Relaxed crystal structures

Zr2RhCd (Fm-3m), relaxed in r2SCAN:
{"group": "Fm-3m", "cell": {"a": 6.786}, "sites": [["Zr", "8c", 0.25, 0.25, 0.25], ["Rh", "4a", 0, 0, 0], ["Cd", "4b", 0.5, 0.5, 0.5]]}

Zr2RhZn (Fm-3m), relaxed in r2SCAN:
{"group": "Fm-3m", "cell": {"a": 6.618}, "sites": [["Zr", "8c", 0.25, 0.25, 0.25], ["Rh", "4a", 0, 0, 0], ["Zn", "4b", 0.5, 0.5, 0.5]]}

MgRh2Cd (Fm-3m), relaxed in r2SCAN:
{"group": "Fm-3m", "cell": {"a": 6.297}, "sites": [["Rh", "8c", 0.25, 0.25, 0.25], ["Mg", "4a", 0, 0, 0], ["Cd", "4b", 0.5, 0.5, 0.5]]}

LiLa2Cd (Fm-3m), relaxed in r2SCAN:
{"group": "Fm-3m", "cell": {"a": 7.838}, "sites": [["La", "8c", 0.25, 0.25, 0.25], ["Li", "4a", 0, 0, 0], ["Cd", "4b", 0.5, 0.5, 0.5]]}

LiBa2Cd (Fm-3m), relaxed in r2SCAN:
{"group": "Fm-3m", "cell": {"a": 8.609}, "sites": [["Ba", "8c", 0.25, 0.25, 0.25], ["Li", "4a", 0, 0, 0], ["Cd", "4b", 0.5, 0.5, 0.5]]}

LiSr2Cd (Fm-3m), relaxed in r2SCAN:
{"group": "Fm-3m", "cell": {"a": 8.219}, "sites": [["Sr", "8c", 0.25, 0.25, 0.25], ["Li", "4a", 0, 0, 0], ["Cd", "4b", 0.5, 0.5, 0.5]]}

NaSr2Cd (Fm-3m), relaxed in r2SCAN:
{"group": "Fm-3m", "cell": {"a": 8.434}, "sites": [["Sr", "8c", 0.25, 0.25, 0.25], ["Na", "4a", 0, 0, 0], ["Cd", "4b", 0.5, 0.5, 0.5]]}

NaCa2Cd (Fm-3m), relaxed in r2SCAN:
{"group": "Fm-3m", "cell": {"a": 7.969}, "sites": [["Ca", "8c", 0.25, 0.25, 0.25], ["Na", "4a", 0, 0, 0], ["Cd", "4b", 0.5, 0.5, 0.5]]}

CaLaCd2 (Fm-3m), relaxed in r2SCAN:
{"group": "Fm-3m", "cell": {"a": 7.752}, "sites": [["Cd", "8c", 0.25, 0.25, 0.25], ["Ca", "4a", 0, 0, 0], ["La", "4b", 0.5, 0.5, 0.5]]}

Zr2CuCd (Fm-3m), relaxed in PBE:
{"group": "Fm-3m", "cell": {"a": 6.814}, "sites": [["Zr", "8c", 0.25, 0.25, 0.25], ["Cu", "4a", 0, 0, 0], ["Cd", "4b", 0.5, 0.5, 0.5]]}

Zr2CdZn (Fm-3m), relaxed in r2SCAN:
{"group": "Fm-3m", "cell": {"a": 6.841}, "sites": [["Zr", "8c", 0.25, 0.25, 0.25], ["Zn", "4a", 0, 0, 0], ["Cd", "4b", 0.5, 0.5, 0.5]]}

Zr2AgCd (Fm-3m), relaxed in PBE:
{"group": "Fm-3m", "cell": {"a": 6.971}, "sites": [["Zr", "8c", 0.25, 0.25, 0.25], ["Ag", "4a", 0, 0, 0], ["Cd", "4b", 0.5, 0.5, 0.5]]}

Sr2MgCd (Fm-3m), relaxed in r2SCAN:
{"group": "Fm-3m", "cell": {"a": 8.225}, "sites": [["Sr", "8c", 0.25, 0.25, 0.25], ["Mg", "4a", 0, 0, 0], ["Cd", "4b", 0.5, 0.5, 0.5]]}

LiCa2Cd (Fm-3m), relaxed in r2SCAN:
{"group": "Fm-3m", "cell": {"a": 7.745}, "sites": [["Ca", "8c", 0.25, 0.25, 0.25], ["Li", "4a", 0, 0, 0], ["Cd", "4b", 0.5, 0.5, 0.5]]}
